Relaxed structures from a DFT study of a 3-layer stack of α-In2Se3 (fourfold side down) in AbBcA BcCaB CaAbC stacking; sites lettered from the bottom, anions in capitals

They can include metastable forms, forms that only their symmetry keeps from distorting, and reference structures, such as a clean host or a free molecule. Many lattices were held, and may come from another functional.

A free-standing sheet (6 In and 9 Se atoms), relaxed in r2SCAN+rVV10:
15
Lattice="3.4881 -2.0138 0 3.4881 2.0138 0 0 0 41" pbc="T T F"
Se 0 0 7.322
In 2.325 0 8.558
Se 2.325 0 11.076
In 4.651 0 12.75
Se 0 0 14.073
Se 2.325 0 17.131
In 4.651 0 18.364
Se 4.651 0 20.882
In 0 0 22.552
Se 2.325 0 23.877
Se 4.651 0 26.934
In 0 0 28.167
Se 0 0 30.685
In 2.325 0 32.364
Se 4.651 0 33.687

A free-standing sheet (6 In and 9 Se atoms), relaxed in rev-vdW-DF2:
15
Lattice="3.5131 -2.0283 0 3.5131 2.0283 0 0 0 41" pbc="T T F"
Se 0 0 7.371
In 2.342 0 8.629
Se 2.342 0 11.178
In 4.684 0 12.846
Se 0 0 14.196
Se 2.342 0 17.093
In 4.684 0 18.35
Se 4.684 0 20.901
In 0 0 22.565
Se 2.342 0 23.917
Se 4.684 0 26.81
In 0 0 28.066
Se 0 0 30.617
In 2.342 0 32.292
Se 4.684 0 33.64

A free-standing sheet (6 In and 9 Se atoms), relaxed in optB86b-vdW:
15
Lattice="3.505 -2.0236 0 3.505 2.0236 0 0 0 41" pbc="T T F"
Se 0 0 7.356
In 2.337 0 8.618
Se 2.337 0 11.164
In 4.673 0 12.833
Se 0 0 14.184
Se 2.337 0 17.091
In 4.673 0 18.351
Se 4.673 0 20.899
In 0 0 22.564
Se 2.337 0 23.918
Se 4.673 0 26.822
In 0 0 28.082
Se 0 0 30.629
In 2.337 0 32.305
Se 4.673 0 33.655

A free-standing sheet (6 In and 9 Se atoms), relaxed in LDA:
15
Lattice="3.4482 -1.9908 0 3.4482 1.9908 0 0 0 41" pbc="T T F"
Se 0 0 7.696
In 2.299 0 8.931
Se 2.299 0 11.441
In 4.598 0 13.071
Se 0 0 14.404
Se 2.299 0 17.149
In 4.598 0 18.388
Se 4.598 0 20.9
In 0 0 22.525
Se 2.299 0 23.861
Se 4.598 0 26.602
In 0 0 27.841
Se 0 0 30.352
In 2.299 0 31.99
Se 4.598 0 33.317
